Relaxed structures: Pa-3 CuS2(100) on P63/mmc Ru(0001)

3 cells of CuS2(100) on 15 of Ru(0001), with [011] along [11-20]; the film is strained by −0.6% and −4.4% in the plane and +3.8% along its normal. The learned potential PET-MAD placed the film on the substrate, for up to three pairs of terminations. DFT then relaxed up to 6 Å on each side of the interface, with the rest of the substrate held and the rest of the film rigid, and the same atoms of each slab alone.

The interface (24 Cu, 90 Ru and 48 S atoms), relaxed in r2SCAN+rVV10:
162
Lattice="-8.0975 0 0 4.0488 -11.6877 0 0 0 38.4" pbc="T T F"
Ru -4.048 -10.131 7.661
Ru -1.349 -10.131 7.661
Ru 1.35 -10.131 7.661
Ru -2.698 -7.793 7.661
Ru 0.001 -7.793 7.661
Ru 2.7 -7.793 7.661
Ru -4.048 -5.455 7.661
Ru -1.349 -5.455 7.661
Ru 1.35 -5.455 7.661
Ru -5.397 -3.118 7.661
Ru -2.698 -3.118 7.661
Ru 0.001 -3.118 7.661
Ru -6.747 -0.78 7.661
Ru -4.048 -0.78 7.661
Ru -1.349 -0.78 7.661
Ru -2.699 -10.908 9.714
Ru 0 -10.908 9.714
Ru 2.699 -10.908 9.714
Ru -4.049 -8.571 9.714
Ru -1.349 -8.571 9.714
Ru 1.35 -8.571 9.714
Ru -5.398 -6.233 9.714
Ru -2.699 -6.233 9.714
Ru 0 -6.233 9.714
Ru -4.049 -3.896 9.714
Ru -1.349 -3.896 9.714
Ru 1.35 -3.896 9.714
Ru -5.398 -1.558 9.714
Ru -2.699 -1.558 9.714
Ru 0 -1.558 9.714
Ru -4.049 -10.13 11.865
Ru -1.35 -10.13 11.865
Ru 1.349 -10.13 11.865
Ru -2.7 -7.793 11.865
Ru -0.001 -7.793 11.865
Ru 2.699 -7.793 11.865
Ru -4.049 -5.455 11.865
Ru -1.35 -5.455 11.865
Ru 1.349 -5.455 11.865
Ru -5.399 -3.118 11.865
Ru -2.7 -3.118 11.865
Ru -0.001 -3.118 11.865
Ru -6.749 -0.78 11.865
Ru -4.049 -0.78 11.865
Ru -1.35 -0.78 11.865
Ru -2.7 -10.918 14.017
Ru 0.013 -10.923 13.99
Ru 2.69 -10.922 13.986
Ru -4.05 -8.588 14.02
Ru -1.35 -8.587 13.989
Ru 1.348 -8.594 14
Ru -5.399 -6.251 14.002
Ru -2.7 -6.245 13.984
Ru 0.003 -6.249 14.001
Ru -4.052 -3.911 14.023
Ru -1.343 -3.918 14.022
Ru 1.348 -3.911 14.001
Ru -5.393 -1.576 14.016
Ru -2.691 -1.571 14.029
Ru -0.009 -1.573 13.997
Ru -1.36 -10.154 16.12
Ru -4.044 -10.144 16.132
Ru -2.711 -7.806 16.11
Ru 0 -7.815 16.132
Ru 2.69 -7.811 16.132
Ru -4.028 -5.466 16.107
Ru -1.349 -5.487 16.117
Ru 1.341 -5.461 16.121
Ru 0.007 -3.129 16.131
Ru -6.742 -0.777 16.08
Ru -4.043 -0.804 16.111
Ru -1.338 -0.771 16.148
Ru 1.36 -10.143 16.164
Ru -5.404 -3.127 16.151
Ru -2.694 -3.124 16.16
Ru -5.378 -6.191 18.139
Ru -0.019 -10.952 18.172
Ru -1.397 -8.593 18.166
Ru -2.698 -6.245 18.207
Ru -0.025 -6.188 18.209
Ru 1.364 -3.967 18.219
Ru -4.073 -3.932 18.191
Ru -1.304 -3.94 18.176
Ru -5.333 -1.634 18.242
Ru -0.038 -1.632 18.236
Ru -2.639 -10.928 18.26
Ru 2.645 -10.945 18.329
Ru -4.018 -8.527 18.27
Ru 1.309 -8.581 18.363
Ru -2.669 -1.627 18.362
S -3.929 -10.095 19.902
S -0.207 -7.736 19.898
S -5.357 -7.57 19.923
S -6.711 -0.887 19.863
S 1.149 -10.454 20.042
S -1.233 -2.5 19.996
S -4.096 -2.357 20.058
S -2.573 -5.755 20.545
S -6.59 -4.221 20.555
Cu -0.388 -5.271 20.844
Cu -4.417 -4.549 21.034
Cu -0.525 -1.105 21.58
Cu -0.859 -8.814 21.716
Cu -4.475 -8.618 21.671
Cu -4.447 -0.798 21.738
S 1.666 -11.634 21.921
S -2.655 -7.411 21.923
S -1.809 -10.763 22.031
S -0.373 -5.662 23.261
S -3.803 -4.735 23.358
S 0.369 -8.689 23.616
S -7.752 -0.988 23.616
S -4.603 -9.545 23.66
S -4.596 -1.818 23.735
Cu 1.488 -10.721 24.185
Cu -2.498 -10.637 24.239
Cu -2.553 -6.69 24.17
Cu 1.458 -6.766 24.297
Cu -2.599 -2.959 24.298
Cu -6.6 -2.847 24.304
S -0.521 -3.969 24.363
S -5.463 -4.802 24.554
S -1.294 -8.631 24.825
S -4.613 -7.855 24.801
S -1.362 -1.004 24.772
S -4.565 -0.131 24.875
S -3.364 -10.67 26.56
S 1.516 -9.846 26.561
S 0.685 -6.774 26.56
S -2.533 -5.95 26.561
S -3.364 -2.878 26.56
S -6.582 -2.055 26.561
Cu -4.562 -8.742 27.177
Cu -0.485 -8.717 27.186
Cu -4.534 -4.821 27.186
Cu -0.513 -4.846 27.177
Cu -4.562 -0.95 27.177
Cu -0.485 -0.925 27.186
S 1.527 -11.511 27.703
S -1.684 -10.679 27.708
S -2.522 -7.615 27.703
S -5.733 -6.783 27.708
S -6.57 -3.719 27.703
S -1.684 -2.887 27.708
S -4.585 -9.528 29.624
S -0.536 -5.632 29.624
S -4.585 -1.736 29.624
S 0.31 -8.692 29.676
S -3.739 -4.796 29.676
S 0.31 -0.9 29.676
Cu 1.429 -10.718 29.945
Cu -2.62 -6.822 29.945
Cu -6.668 -2.926 29.945
Cu -2.489 -10.591 29.951
Cu 1.56 -6.696 29.951
Cu -2.489 -2.8 29.951
S -4.612 -7.84 30.736
S -0.564 -3.945 30.736
S -4.612 -0.049 30.736
S -1.421 -8.66 30.768
S -5.47 -4.764 30.768
S -1.421 -0.868 30.768

The strained slab of Pa-3 CuS2(100) alone (24 Cu and 48 S atoms), relaxed in r2SCAN+rVV10:
72
Lattice="-8.0975 0 0 4.0488 -11.6877 0 0 0 24" pbc="T T F"
S -3.452 -10.653 6.909
S 0.597 -6.757 6.909
S -3.452 -2.861 6.909
S 1.483 -9.812 6.97
S -2.566 -5.916 6.97
S -6.614 -2.02 6.97
Cu -4.615 -8.799 7.708
Cu -0.466 -8.684 7.701
Cu -0.566 -4.903 7.708
Cu -4.514 -4.789 7.701
Cu -4.615 -1.007 7.708
Cu -0.466 -0.893 7.701
S -1.705 -10.675 7.988
S 2.343 -6.779 7.988
S -1.705 -2.883 7.988
S 1.498 -11.502 8.077
S -2.55 -7.606 8.077
S -6.599 -3.71 8.077
S -4.54 -9.595 9.975
S 0.347 -8.758 9.964
S -0.491 -5.7 9.975
S -3.702 -4.862 9.964
S -4.54 -1.804 9.975
S -7.75 -0.966 9.964
Cu -2.504 -10.702 10.512
Cu 1.53 -10.714 10.524
Cu -2.519 -6.819 10.524
Cu 1.545 -6.806 10.512
Cu -6.568 -2.923 10.524
Cu -2.504 -2.91 10.512
S -1.32 -8.764 11.118
S -4.543 -7.935 11.116
S -5.369 -4.868 11.118
S -0.494 -4.039 11.116
S -1.32 -0.972 11.118
S -4.543 -0.143 11.116
S -3.35 -10.707 12.887
S 1.53 -9.883 12.888
S 0.699 -6.811 12.887
S -2.519 -5.987 12.888
S -3.35 -2.915 12.887
S -6.568 -2.091 12.888
Cu -4.548 -8.779 13.504
Cu -0.472 -8.754 13.513
Cu -4.52 -4.858 13.513
Cu -0.499 -4.883 13.504
Cu -4.548 -0.987 13.504
Cu -0.472 -0.962 13.513
S 1.541 -11.547 14.03
S -1.67 -10.716 14.035
S -2.508 -7.651 14.03
S -5.719 -6.82 14.035
S -6.557 -3.755 14.03
S -1.67 -2.924 14.035
S -4.571 -9.565 15.951
S 0.324 -8.728 16.003
S -0.522 -5.669 15.951
S -3.725 -4.832 16.003
S -4.571 -1.773 15.951
S 0.324 -0.937 16.003
Cu 1.443 -10.754 16.273
Cu -2.475 -10.628 16.278
Cu -2.606 -6.859 16.273
Cu 1.573 -6.732 16.278
Cu -6.655 -2.963 16.273
Cu -2.475 -2.836 16.278
S -1.407 -8.696 17.095
S -4.599 -7.877 17.063
S -5.456 -4.8 17.095
S -0.55 -3.981 17.063
S -1.407 -0.904 17.095
S -4.599 -0.085 17.063
